Relaxed point defects in Bi12SnO20 (I23)

Each is one defect in a periodic cell, named by the atoms that it adds and removes. Nearby atoms may have rearranged, and its site needn't be the most stable one. Unless it was free, the lattice is the bulk crystal's, which may come from another functional.

One interstitial Mg atom (Bi24MgO40Sn2), loosely relaxed in r2SCAN:
67
Lattice="0 0 -10.2601 0 10.2601 0 10.2601 0 0" pbc="T T T"
O 6.53 2.499 -10.251
Bi 1.89 3.358 -10.222
Bi 1.667 6.931 -10.23
Bi 8.337 6.927 -10.049
O 3.588 7.846 -9.959
O 9.121 0.844 -9.24
O 2.786 5.222 -9.053
O 7.631 5.12 -8.988
O 0.94 9.362 -8.857
Bi 6.664 9.922 -8.619
Bi 5.321 3.254 -8.527
Bi 3.175 0.09 -8.368
Bi 4.692 6.887 -8.358
O 2.077 2.098 -8.325
O 0.172 6.254 -8.339
O 8.11 8.207 -8.304
Mg 9.421 9.589 -7.873
O 5.048 1.299 -7.81
O 10.122 3.63 -7.748
O 5.08 8.862 -7.595
O 7.091 3.148 -7.158
Bi 1.831 4.943 -7.097
Bi 8.416 4.892 -7.054
Bi 0.339 1.77 -6.946
O 3.02 7.101 -6.881
O 7.787 0.081 -6.796
O 4.065 4.007 -6.356
Bi 0.427 7.463 -6.388
O 2.604 10.242 -6.36
O 6.381 6.201 -6.207
Bi 7.058 1.701 -5.452
O 1.467 2.64 -5.315
O 9.006 2.435 -5.168
Sn 5.182 5.067 -5.129
Bi 3.491 8.526 -5.09
Bi 3.448 1.926 -4.969
O 8.921 7.448 -4.96
Bi 6.989 8.228 -5.045
O 1.691 7.785 -4.347
O 6.313 3.861 -4.058
O 4.092 6.287 -4.03
O 7.668 10.081 -3.877
O 2.635 0.3 -3.693
Bi 1.897 5.237 -3.425
Bi 10.232 1.933 -3.348
O 3.31 3.424 -3.329
Bi 8.486 5.356 -3.32
O 6.931 7.062 -3.155
Bi 10.253 8.606 -3.13
O 5.224 1.398 -2.651
O 0.141 3.903 -2.713
O 4.689 8.83 -2.602
O 10.112 6.612 -2.463
O 8.373 1.941 -2.054
Bi 5.108 3.382 -1.98
Bi 7.067 0.199 -1.903
Bi 5.167 6.955 -1.803
Bi 3.352 0.075 -1.746
O 1.469 8.957 -1.451
O 7.739 4.932 -1.394
O 2.525 5.468 -1.448
O 9.005 9.226 -1.232
O 1.135 1.458 -1.131
O 3.8 2.62 -0.285
Bi 8.479 3.234 -0.192
Sn 0.176 10.22 -0.235
O 6.346 7.681 -0.081

One interstitial Mg atom (Bi24MgO40Sn2, charge +1, atomic moments summing to 0.6 μB), loosely relaxed in r2SCAN:
67
Lattice="0 0 -10.2601 0 10.2601 0 10.2601 0 0" pbc="T T T"
Sn 10.236 0.002 -10.257
O 6.507 2.583 -10.171
Bi 1.845 3.305 -10.115
Bi 8.471 6.979 -10.145
O 3.8 7.665 -10.143
O 9.14 1.141 -9.084
O 1.164 9.136 -9.143
O 2.598 5.014 -8.907
O 7.722 5.278 -8.904
Bi 3.348 0.169 -8.461
Bi 5.267 3.347 -8.47
Bi 6.987 10.087 -8.479
Bi 4.985 6.94 -8.418
O 8.444 8.387 -8.393
O 2.032 1.987 -8.32
O 5.048 1.399 -7.729
O 10.152 3.773 -7.673
O 0.127 6.426 -7.705
O 5.251 8.898 -7.732
O 7.06 3.292 -7.071
O 3.175 7.074 -7.085
Bi 0.031 8.444 -7.102
Bi 0.247 1.797 -7.014
Bi 8.481 5.039 -6.975
Bi 1.873 5.237 -6.948
O 7.488 0.18 -6.504
O 2.577 10.155 -6.523
O 4.044 3.997 -6.283
O 6.312 6.303 -6.232
Bi 6.722 2.008 -5.359
O 8.811 8.198 -5.277
Bi 3.274 8.417 -5.301
O 1.35 2.613 -5.248
Mg 8.858 0.002 -5.127
Sn 5.156 5.137 -5.131
Bi 3.282 1.849 -4.968
O 8.815 2.062 -4.984
O 1.341 7.662 -5.027
Bi 6.718 8.258 -4.903
O 6.313 3.966 -4.036
O 4.04 6.275 -3.983
O 7.491 10.074 -3.75
O 2.588 0.112 -3.748
Bi 1.869 5.021 -3.316
Bi 8.48 5.216 -3.293
Bi 0.043 1.814 -3.156
O 3.173 3.182 -3.179
O 7.058 6.962 -3.203
Bi 0.239 8.462 -3.246
O 0.123 3.837 -2.55
O 10.156 6.481 -2.599
O 5.259 1.367 -2.531
O 5.054 8.861 -2.534
O 2.038 8.27 -1.955
O 8.456 1.862 -1.868
Bi 6.988 0.173 -1.777
Bi 4.984 3.322 -1.842
Bi 5.272 6.91 -1.799
Bi 3.355 10.089 -1.81
O 7.715 4.979 -1.365
O 2.6 5.245 -1.36
O 9.145 9.118 -1.168
O 1.162 1.125 -1.117
Bi 1.85 6.953 -0.153
O 3.796 2.592 -0.123
Bi 8.469 3.281 -0.121
O 6.51 7.675 -0.101

One interstitial Cl atom (Bi24ClO40Sn2, charge -1), loosely relaxed in r2SCAN:
67
Lattice="0 0 -10.2601 0 10.2601 0 10.2601 0 0" pbc="T T T"
O 3.869 2.725 -10.239
O 3.633 7.779 -10.244
O 6.578 2.598 -10.092
Bi 1.861 3.326 -10.025
Bi 8.34 7.104 -10.012
O 9.281 1.306 -8.938
O 2.471 5.357 -8.92
O 7.7 5.141 -8.846
Cl 1.095 9.185 -8.808
Bi 4.844 7.018 -8.479
Bi 3.514 0.353 -8.374
Bi 5.422 3.419 -8.352
Bi 7.066 10.112 -8.389
O 2.122 2.156 -8.145
O 8.037 8.121 -8.081
O 5.2 8.999 -7.856
O 5.194 1.453 -7.621
O 10.198 3.84 -7.577
O 10.212 6.558 -7.555
Bi 0.286 1.862 -6.984
O 7.16 3.15 -6.977
Bi 1.766 5.479 -6.951
O 3.177 7.218 -7.017
Bi 8.405 5.021 -6.866
Bi 9.752 8.449 -6.673
O 2.803 0.038 -6.417
O 7.696 10.25 -6.36
O 6.244 6.213 -6.344
O 4.034 3.883 -6.249
Bi 6.995 1.799 -5.216
Sn 5.173 5.062 -5.166
O 1.255 7.674 -5.169
Bi 3.226 8.435 -5.189
O 1.439 2.624 -5.116
O 8.691 7.497 -5.061
Bi 3.398 1.864 -4.894
O 8.942 2.469 -4.895
Bi 6.777 8.357 -4.765
O 4.036 6.237 -4.082
O 6.34 3.972 -4.008
O 2.382 0.178 -3.717
O 7.631 10.015 -3.588
Bi 1.913 4.991 -3.355
Bi 0.071 1.839 -3.321
Bi 8.416 5.269 -3.285
Bi 0.215 8.36 -3.284
O 3.268 3.302 -3.168
O 6.961 6.969 -3.084
O 5.273 1.509 -2.605
O 0.151 3.805 -2.625
O 5.038 8.931 -2.586
O 2.338 7.828 -2.525
O 10.078 6.501 -2.398
Bi 5.069 6.952 -1.877
Bi 5.034 3.398 -1.779
Bi 6.718 0.092 -1.712
Bi 2.919 9.903 -1.749
O 8.701 1.556 -1.566
O 7.664 4.842 -1.392
O 2.601 5.17 -1.368
O 0.766 9.256 -1.309
O 1.292 1.479 -0.931
Bi 1.741 6.888 -0.37
Sn 9.938 0.368 -0.319
O 8.437 9.286 -0.345
O 6.321 7.5 -0.088
Bi 8.51 3.4 -0.001

One interstitial Cl atom (Bi24ClO40Sn2, charge +1), loosely relaxed in r2SCAN:
67
Lattice="0 0 -10.2601 0 10.2601 0 10.2601 0 0" pbc="T T T"
Bi 8.448 6.99 -10.168
Bi 1.774 3.29 -10.078
O 3.763 7.654 -10.149
O 9.167 1.081 -9.175
O 1.083 9.059 -9.075
O 2.635 4.985 -8.855
O 7.882 5.243 -8.937
Bi 5.012 3.257 -8.592
Bi 3.262 0.071 -8.444
Bi 4.931 6.879 -8.429
Bi 6.914 9.947 -8.386
O 2.081 1.997 -8.287
O 8.304 8.185 -8.258
O 5.009 1.301 -7.865
Cl 7.906 2.351 -7.881
O 5.174 8.835 -7.7
O 0.153 6.521 -7.622
O 0.08 3.859 -7.516
O 3.175 7.114 -7.1
Bi 8.606 5.254 -6.979
Bi 0.318 1.85 -6.902
O 6.917 3.337 -6.896
Bi 1.921 5.259 -6.885
Bi 10.094 8.491 -6.949
O 2.581 10.168 -6.471
O 7.525 10.171 -6.375
O 4.007 3.979 -6.295
O 6.316 6.265 -6.266
O 8.866 7.628 -5.256
Bi 3.314 8.41 -5.285
O 1.435 2.547 -5.173
Sn 5.184 5.082 -5.161
Bi 7.01 1.641 -4.979
O 8.97 2.361 -4.99
O 1.353 7.732 -5.017
Bi 6.89 8.328 -4.977
Bi 3.392 1.823 -4.934
O 6.295 3.963 -3.974
O 4.036 6.231 -4.026
O 2.612 0.11 -3.754
O 7.641 10.092 -3.717
Bi 8.437 5.311 -3.362
Bi 1.861 4.967 -3.311
Bi 0.122 8.447 -3.295
Bi 10.207 1.8 -3.243
O 3.171 3.159 -3.185
O 7.119 7.073 -3.127
O 5.29 1.394 -2.623
O 0.111 3.776 -2.571
O 10.161 6.492 -2.585
O 5.028 8.893 -2.524
O 8.289 1.943 -2.053
Bi 5.011 3.363 -1.905
O 1.862 8.401 -1.856
Bi 5.292 6.933 -1.841
Bi 3.311 10.118 -1.799
Bi 6.973 0.165 -1.749
O 7.707 5.058 -1.41
O 2.547 5.243 -1.355
O 9.094 9.174 -1.182
O 1.206 1.167 -1.056
Bi 8.417 3.331 -0.291
O 3.743 2.617 -0.145
O 6.408 2.711 -0.064
Bi 1.806 6.956 -0.139
O 6.471 7.661 -0.078
Sn 0.047 10.21 -0.03

One interstitial Cl atom (Bi48ClO80Sn4, atomic moments summing to 0.9 μB), relaxed in r2SCAN:
133
Lattice="-10.2601 -10.2601 0 -10.2601 0 -10.2601 0 -10.2601 -10.2601" pbc="T T T"
Sn -10.266 -10.259 -20.508
O -18.564 -18.56 -18.589
O -12.219 -12.213 -18.587
Bi -10.407 -12.224 -17.299
Bi -10.111 -8.3 -17.313
O -7.602 -10.376 -16.754
O -12.95 -10.145 -16.747
O -14.258 -14.272 -16.554
O -16.534 -16.512 -16.549
O -11.634 -12.939 -15.553
O -8.901 -7.588 -15.547
Sn -15.395 -15.391 -15.399
Cl -10.288 -10.257 -15.391
Bi -13.559 -12.132 -15.27
Bi -6.973 -8.385 -15.263
O -8.899 -12.926 -15.239
O -11.64 -7.577 -15.223
O -14.267 -16.538 -14.258
O -16.52 -14.241 -14.258
O -12.946 -10.374 -14.03
O -7.601 -10.143 -14.028
Bi -12.129 -15.293 -13.576
Bi -8.402 -5.219 -13.576
O -13.438 -13.471 -13.452
Bi -10.112 -12.218 -13.472
Bi -10.411 -8.294 -13.48
O -7.094 -7.045 -13.453
O -10.147 -16.807 -12.846
O -10.368 -14.179 -12.761
O -15.505 -11.62 -12.778
O -5.242 -11.621 -12.79
O -15.288 -8.895 -12.788
O -5.028 -8.898 -12.782
O -10.16 -6.336 -12.759
O -10.381 -3.711 -12.846
O -12.202 -18.59 -12.192
O -18.59 -12.188 -12.189
O -8.306 -12.219 -12.193
O -12.217 -8.306 -12.191
Bi -15.233 -13.582 -12.106
Bi -17.241 -10.406 -12.063
Bi -6.957 -10.404 -12.074
Bi -13.576 -10.114 -12.071
Bi -3.291 -10.111 -12.065
Bi -5.297 -6.937 -12.105
O -12.841 -15.524 -11.621
O -7.717 -15.297 -11.616
O -12.813 -5.222 -11.616
O -7.686 -4.99 -11.621
O -11.394 -11.403 -11.424
O -9.135 -9.118 -11.423
Bi -12.083 -17.229 -10.417
Bi -8.442 -13.564 -10.387
O -3.783 -12.858 -10.372
O -14.036 -12.843 -10.374
O -16.748 -7.661 -10.373
O -6.496 -7.677 -10.377
Bi -12.088 -6.955 -10.387
Bi -8.448 -3.287 -10.415
Sn -10.267 -10.258 -10.277
Bi -8.439 -17.216 -10.135
Bi -12.086 -13.549 -10.104
O -6.491 -12.859 -10.15
O -16.759 -12.842 -10.144
O -14.041 -7.658 -10.15
O -3.773 -7.674 -10.148
Bi -8.445 -6.971 -10.107
Bi -12.091 -3.301 -10.131
O -9.128 -11.389 -9.132
O -11.405 -9.131 -9.129
O -1.134 -9.117 -9.102
O -9.133 -1.138 -9.103
O -7.716 -15.482 -8.905
O -12.843 -15.255 -8.9
O -7.685 -5.269 -8.9
O -12.814 -5.036 -8.903
Bi -13.552 -10.407 -8.455
Bi -6.98 -10.113 -8.457
Bi -5.274 -13.587 -8.419
Bi -3.317 -10.405 -8.447
Bi -17.216 -10.116 -8.449
Bi -15.259 -6.934 -8.416
Bi -4.972 -6.935 -8.416
Bi -5.298 -3.323 -8.416
O -12.202 -12.188 -8.329
O -8.331 -8.332 -8.333
O -10.372 -16.598 -7.761
O -10.157 -3.923 -7.759
O -10.145 -13.972 -7.674
O -15.291 -11.621 -7.739
O -5.032 -11.623 -7.733
O -15.5 -8.897 -7.73
O -5.244 -8.897 -7.743
O -10.384 -6.547 -7.674
O -7.068 -13.429 -7.081
O -13.463 -7.092 -7.082
O -3.178 -7.049 -7.068
O -7.093 -3.214 -7.069
Bi -10.422 -12.033 -6.97
Bi -10.109 -8.487 -6.973
Bi -8.427 -15.202 -6.948
Bi -12.104 -5.317 -6.946
Bi -1.869 -5.225 -6.944
Bi -8.4 -5.04 -6.945
O -7.667 -10.364 -6.495
O -12.864 -10.155 -6.494
O -6.26 -6.278 -6.265
O -4.007 -3.98 -6.265
Bi -6.935 -12.091 -5.286
Bi -13.597 -8.427 -5.286
Bi -6.97 -1.872 -5.26
O -11.63 -12.774 -5.237
Bi -3.302 -8.384 -5.249
O -8.9 -7.744 -5.24
Sn -5.136 -5.127 -5.123
O -8.897 -12.774 -5.023
Bi -6.937 -8.428 -4.976
O -11.633 -7.744 -5.025
Bi -3.334 -1.831 -4.976
O -3.998 -6.245 -3.97
O -6.275 -4.007 -3.975
O -12.863 -10.363 -3.766
O -7.668 -10.156 -3.766
Bi -10.108 -12.032 -3.29
Bi -10.424 -8.486 -3.291
Bi -8.428 -5.317 -3.313
Bi -1.843 -4.942 -3.313
O -7.068 -7.09 -3.181
O -3.203 -3.167 -3.18
Bi -5.273 -6.932 -1.843
Bi -4.998 -3.324 -1.846
O -9.128 -9.128 -1.134
O -1.145 -1.128 -1.135

One interstitial N atom (Bi24NO40Sn2, charge -3), loosely relaxed in r2SCAN:
67
Lattice="0 0 -10.2601 0 10.2601 0 10.2601 0 0" pbc="T T T"
O 6.445 2.546 -10.163
O 3.855 7.589 -10.167
Bi 1.785 3.184 -10.081
Bi 8.49 6.876 -10.123
O 9.445 0.874 -9.29
O 1.277 9.027 -9.042
O 2.663 4.947 -8.867
O 7.665 5.191 -8.913
Bi 5.158 3.327 -8.568
Bi 3.359 0.101 -8.453
Bi 7.187 10.16 -8.478
O 1.98 1.847 -8.375
O 8.356 8.287 -8.387
Bi 5.098 6.973 -8.33
O 0.182 3.766 -7.851
O 0.146 6.518 -7.864
O 5.349 8.987 -7.851
O 5.033 1.44 -7.685
N 8.063 2.491 -7.536
Bi 10.214 1.712 -7.236
O 3.195 7.102 -7.156
Bi 8.448 4.622 -7.022
Bi 1.803 5.262 -6.951
Bi 10.123 8.405 -7.033
O 6.261 3.995 -6.487
O 2.7 10.101 -6.502
O 7.817 10.173 -6.476
O 5.925 6.696 -6.105
O 3.602 4.066 -6.008
Bi 6.986 1.93 -5.674
Bi 3.391 8.331 -5.285
O 1.221 2.425 -5.168
Sn 5.115 5.108 -5.198
O 8.908 7.674 -5.242
Bi 3.214 1.861 -5.043
O 1.405 7.697 -5.015
Bi 6.966 8.461 -4.922
O 8.737 2.786 -4.775
O 3.935 6.24 -3.978
O 2.659 0.026 -3.783
O 6.136 4.233 -3.718
O 7.883 10.115 -3.676
Bi 10.045 1.825 -3.36
Bi 0.049 8.397 -3.359
Bi 1.862 4.933 -3.344
Bi 8.394 5.164 -3.315
O 3.158 3.093 -3.129
O 7.161 7.082 -3.137
O 10.194 6.444 -2.655
O 5.288 1.338 -2.569
O 0.112 3.743 -2.557
O 4.999 8.81 -2.572
Bi 4.993 3.316 -1.914
Bi 5.339 6.865 -1.879
Bi 7.077 0.132 -1.786
O 8.327 1.911 -1.827
Bi 3.389 10.192 -1.846
O 1.62 8.65 -1.562
O 2.573 5.27 -1.405
O 7.814 4.935 -1.311
O 1.308 1.187 -1.159
O 9.1 9.062 -1.174
O 6.553 7.597 -0.15
Sn 0.326 9.986 -0.242
O 3.78 2.547 -0.058
Bi 8.439 3.184 -0.014
Bi 1.901 6.888 -0.012

One interstitial N atom (Bi24NO40Sn2, charge -1), loosely relaxed in r2SCAN:
67
Lattice="0 0 -10.2601 0 10.2601 0 10.2601 0 0" pbc="T T T"
O 6.416 2.565 -10.185
Bi 8.436 6.938 -10.076
O 3.75 7.74 -10.088
O 9.077 1.116 -9.132
O 2.6 5.157 -9.056
O 1.147 9.189 -9.071
O 7.583 5.273 -8.9
Bi 7.041 10.025 -8.465
Bi 5.08 3.145 -8.411
Bi 4.863 6.804 -8.351
Bi 3.502 10.164 -8.384
O 8.372 8.24 -8.246
N 1.769 2.655 -8.131
O 2.99 2.068 -7.829
O 5.279 1.151 -7.736
O 9.78 3.709 -7.7
O 0.06 6.363 -7.725
O 5.253 8.792 -7.709
Bi 1.748 4.892 -7.119
Bi 10.254 1.789 -7.005
O 6.865 3.293 -6.975
O 3.15 7.005 -7.012
Bi 10.197 8.302 -6.965
Bi 8.259 5.027 -6.925
O 7.718 0.122 -6.505
O 2.637 10.005 -6.484
O 3.931 4.024 -6.289
O 6.151 6.325 -6.249
Bi 6.877 1.831 -5.308
O 1.273 2.505 -5.258
O 8.901 7.703 -5.213
Bi 3.338 8.287 -5.243
Bi 3.239 1.813 -5.107
Sn 5.094 5.093 -5.13
O 8.833 2.551 -5.025
Bi 6.954 8.438 -4.976
O 1.377 7.658 -4.886
O 6.259 3.98 -4.001
O 3.985 6.233 -3.96
O 2.54 0.185 -3.757
O 7.671 10.158 -3.751
Bi 1.873 5.071 -3.434
Bi 10.077 1.869 -3.318
O 3.223 3.289 -3.319
Bi 8.437 5.334 -3.301
Bi 0.132 8.511 -3.259
O 7.041 7.103 -3.18
O 0.107 3.833 -2.67
O 5.244 1.403 -2.59
O 10.119 6.559 -2.547
O 4.984 8.939 -2.5
O 8.3 1.987 -1.937
Bi 4.969 3.37 -1.923
O 1.871 8.478 -1.866
Bi 6.965 0.209 -1.804
Bi 5.284 6.997 -1.784
Bi 3.278 10.224 -1.821
O 2.571 5.416 -1.487
O 7.714 5.042 -1.355
O 1.108 1.236 -1.088
O 9.112 9.161 -1.124
O 3.664 2.601 -0.268
Bi 1.804 7.018 -0.157
Bi 8.361 3.293 -0.104
O 6.512 7.709 -0.094
Sn 0.018 0.014 0
Bi 1.752 3.409 -0.048

One interstitial N atom (Bi24NO40Sn2, charge +1, atomic moments summing to 1.5 μB), loosely relaxed in r2SCAN:
67
Lattice="0 0 -10.2601 0 10.2601 0 10.2601 0 0" pbc="T T T"
Sn 0.009 0.052 -10.245
O 6.424 2.635 -10.189
Bi 8.451 7.011 -10.093
O 3.704 7.79 -9.947
O 1.133 9.097 -9.168
O 9.047 1.113 -9.106
O 2.48 5.02 -8.978
O 7.66 5.297 -8.902
N 1.63 1.973 -8.453
Bi 7.077 10.09 -8.48
Bi 5.183 3.2 -8.431
Bi 4.982 6.8 -8.375
Bi 3.561 10.014 -8.446
O 8.361 8.288 -8.247
O 5.165 1.208 -7.777
O 2.661 2.205 -7.806
O 0.139 6.488 -7.66
O 5.26 8.794 -7.713
O 9.97 3.76 -7.604
O 6.996 3.242 -7.067
Bi 1.816 5.201 -7.004
O 3.231 6.944 -6.989
Bi 8.323 5.057 -6.931
Bi 10.178 8.435 -6.939
Bi 9.992 1.831 -6.8
O 2.659 9.942 -6.564
O 7.731 0.208 -6.513
O 6.184 6.328 -6.284
O 3.99 3.969 -6.237
Bi 6.804 1.898 -5.287
O 1.221 2.467 -5.248
O 8.921 7.763 -5.21
Bi 3.338 8.346 -5.211
Sn 5.114 5.135 -5.133
Bi 3.201 1.842 -5.049
O 8.787 2.571 -5.005
O 1.373 7.672 -4.959
Bi 6.97 8.479 -4.984
O 6.306 3.988 -4.054
O 3.991 6.199 -3.908
O 2.563 0.091 -3.798
O 7.656 10.199 -3.764
Bi 1.852 5.034 -3.411
O 3.149 3.197 -3.253
Bi 8.436 5.316 -3.306
Bi 0.166 8.481 -3.264
Bi 10.066 1.821 -3.226
O 7.032 7.083 -3.213
O 5.234 1.392 -2.592
O 0.148 3.79 -2.569
O 10.154 6.525 -2.571
O 5.007 8.937 -2.51
O 8.277 2.013 -1.924
Bi 4.973 3.355 -1.915
O 1.957 8.377 -1.908
Bi 6.96 0.204 -1.808
Bi 5.309 6.983 -1.832
Bi 3.289 10.193 -1.844
O 7.714 5.067 -1.358
O 2.534 5.291 -1.43
O 1.064 1.202 -1.19
O 9.114 9.171 -1.111
O 3.68 2.658 -0.248
Bi 1.77 3.513 -0.213
Bi 8.381 3.347 -0.115
Bi 1.768 7.091 -0.119
O 6.494 7.705 -0.081

One interstitial N atom (Bi24NO40Sn2, charge +3), loosely relaxed in r2SCAN:
67
Lattice="0 0 -10.2601 0 10.2601 0 10.2601 0 0" pbc="T T T"
Sn 0.054 0.009 -10.187
O 3.773 7.836 -10.191
O 6.513 2.543 -10.118
Bi 8.438 6.966 -10.119
O 1.215 9.036 -9.172
O 2.767 5.178 -9.049
O 7.653 5.238 -8.902
O 9.215 0.93 -8.823
Bi 4.988 6.956 -8.588
Bi 5.248 3.309 -8.465
Bi 7.131 10.128 -8.475
Bi 3.532 10.198 -8.418
O 8.28 8.231 -8.27
N 0.804 3.285 -8.073
O 1.471 2.216 -7.987
O 0.122 6.322 -7.794
O 5.213 8.925 -7.812
O 5.027 1.367 -7.718
O 9.889 3.213 -7.515
Bi 2.057 5.378 -7.071
O 3.218 7.177 -7.13
Bi 10.167 8.244 -7.03
O 6.92 3.304 -6.939
Bi 8.166 5.122 -6.881
O 7.738 0.225 -6.491
O 2.626 10.151 -6.527
Bi 10.007 1.239 -6.394
O 3.94 4.055 -6.329
O 6.309 6.229 -6.316
O 8.909 7.634 -5.281
Bi 6.798 1.878 -5.218
O 1.226 2.427 -5.161
Sn 5.149 5.088 -5.171
Bi 3.33 8.441 -5.232
Bi 3.223 1.826 -5.025
O 8.833 2.394 -4.954
O 1.384 7.684 -5.021
Bi 6.979 8.412 -4.958
O 6.302 3.946 -4.053
O 4.009 6.244 -4.055
O 2.601 0.111 -3.79
O 7.739 10.075 -3.746
Bi 1.898 4.986 -3.475
Bi 8.49 5.278 -3.296
Bi 0.152 8.449 -3.318
O 3.213 3.207 -3.211
O 7.071 7.007 -3.233
Bi 10.189 1.796 -3.045
O 5.302 1.332 -2.606
O 10.173 6.504 -2.586
O 5.023 8.881 -2.618
O 0.25 3.788 -2.468
O 1.944 8.408 -1.982
O 8.328 1.938 -1.862
Bi 5.077 3.291 -1.919
Bi 5.269 6.923 -1.913
Bi 3.376 10.134 -1.85
Bi 7.019 0.101 -1.805
O 2.633 5.339 -1.521
O 7.749 4.984 -1.352
O 9.147 9.169 -1.077
O 1.089 1.274 -1.031
Bi 1.944 3.66 -0.269
O 3.768 2.652 -0.202
Bi 1.797 7.137 -0.206
O 6.479 7.655 -0.155
Bi 8.428 3.321 -0.123

One interstitial N atom (Bi24NO40Sn2, charge -2, atomic moments summing to 0.8 μB), loosely relaxed in r2SCAN:
67
Lattice="0 0 -10.2601 0 10.2601 0 10.2601 0 0" pbc="T T T"
O 6.406 2.59 -10.154
O 3.833 7.614 -10.169
Bi 1.761 3.214 -10.1
Bi 8.483 6.904 -10.138
O 9.413 0.892 -9.222
O 1.243 9.002 -9.052
O 2.629 4.967 -8.874
O 7.707 5.204 -8.9
Bi 5.072 3.34 -8.526
Bi 7.19 10.189 -8.471
Bi 3.394 0.063 -8.442
O 1.97 1.848 -8.356
Bi 5.1 6.975 -8.365
O 8.346 8.297 -8.388
O 5.333 8.984 -7.852
O 0.16 3.793 -7.807
O 0.127 6.512 -7.796
O 5.015 1.422 -7.696
N 7.984 2.523 -7.528
Bi 0.131 1.775 -7.164
O 3.209 7.118 -7.148
Bi 8.478 4.721 -6.998
Bi 10.097 8.425 -7.026
Bi 1.853 5.301 -6.931
O 6.344 3.905 -6.545
O 2.701 10.102 -6.492
O 7.811 10.182 -6.464
O 3.702 4.03 -6.171
O 6.036 6.603 -6.158
Bi 7.029 1.893 -5.55
Bi 3.385 8.325 -5.261
O 1.282 2.375 -5.244
Sn 5.158 5.059 -5.244
O 8.903 7.666 -5.245
Bi 3.279 1.815 -5.038
O 1.407 7.697 -4.984
Bi 6.953 8.426 -4.941
O 8.806 2.762 -4.787
O 3.958 6.186 -4.049
O 2.653 0.04 -3.779
O 6.15 4.134 -3.778
O 7.829 10.134 -3.706
Bi 10.064 1.815 -3.299
Bi 1.869 4.946 -3.347
Bi 8.406 5.176 -3.308
Bi 0.048 8.407 -3.343
O 3.148 3.106 -3.173
O 7.143 7.07 -3.14
O 5.266 1.342 -2.567
O 0.133 3.746 -2.553
O 10.175 6.454 -2.634
O 4.958 8.799 -2.584
Bi 4.976 3.323 -1.926
Bi 5.319 6.864 -1.881
Bi 7.055 0.136 -1.798
O 8.335 1.902 -1.833
Bi 3.367 10.18 -1.83
O 1.608 8.653 -1.577
O 2.573 5.268 -1.408
O 7.797 4.946 -1.314
O 9.078 9.085 -1.167
O 1.266 1.196 -1.141
O 6.53 7.588 -0.154
Sn 0.277 10.018 -0.199
O 3.737 2.554 -0.066
Bi 8.397 3.21 -0.012
Bi 1.876 6.917 -0.025

One interstitial N atom (Bi24NO40Sn2, atomic moments summing to 0.7 μB), loosely relaxed in r2SCAN:
67
Lattice="0 0 -10.2601 0 10.2601 0 10.2601 0 0" pbc="T T T"
Sn 0.02 0.03 -10.25
O 6.392 2.611 -10.19
Bi 8.458 6.991 -10.088
O 3.732 7.748 -10.005
O 9.069 1.113 -9.117
O 1.17 9.158 -9.124
O 2.509 5.043 -8.983
O 7.628 5.309 -8.894
Bi 7.064 10.073 -8.464
Bi 5.078 3.149 -8.433
Bi 4.978 6.79 -8.384
Bi 3.547 10.053 -8.418
N 1.662 2.243 -8.34
O 8.384 8.285 -8.262
O 2.853 2.051 -7.841
O 5.23 1.168 -7.733
O 9.898 3.772 -7.681
O 0.152 6.507 -7.675
O 5.27 8.775 -7.717
O 6.944 3.263 -7.04
Bi 1.806 5.214 -7.017
O 3.23 6.938 -6.98
Bi 10.122 1.831 -6.926
Bi 8.285 5.026 -6.923
Bi 10.175 8.443 -6.937
O 7.704 0.14 -6.49
O 2.649 9.924 -6.539
O 6.178 6.317 -6.284
O 3.963 3.974 -6.247
Bi 6.835 1.894 -5.298
O 1.243 2.487 -5.282
O 8.911 7.758 -5.211
Bi 3.334 8.34 -5.185
Bi 3.216 1.842 -5.11
Sn 5.102 5.126 -5.14
O 8.786 2.618 -4.977
Bi 6.961 8.483 -4.975
O 1.366 7.668 -4.944
O 6.27 3.987 -4.035
O 3.996 6.214 -3.925
O 2.575 0.096 -3.811
O 7.669 10.182 -3.744
Bi 1.86 5.043 -3.39
Bi 10.037 1.854 -3.289
O 3.157 3.21 -3.28
Bi 8.433 5.316 -3.309
Bi 0.141 8.491 -3.259
O 7.042 7.101 -3.191
O 5.234 1.394 -2.581
O 0.098 3.82 -2.636
O 10.134 6.537 -2.56
O 5 8.935 -2.502
O 8.28 2.001 -1.92
Bi 4.941 3.361 -1.918
O 1.932 8.401 -1.909
Bi 3.278 10.201 -1.85
Bi 6.953 0.211 -1.798
Bi 5.306 6.978 -1.82
O 7.702 5.056 -1.361
O 2.58 5.363 -1.446
O 1.086 1.214 -1.148
O 9.124 9.154 -1.11
O 3.666 2.628 -0.24
Bi 1.798 7.036 -0.156
Bi 8.343 3.336 -0.107
Bi 1.727 3.412 -0.101
O 6.503 7.697 -0.075
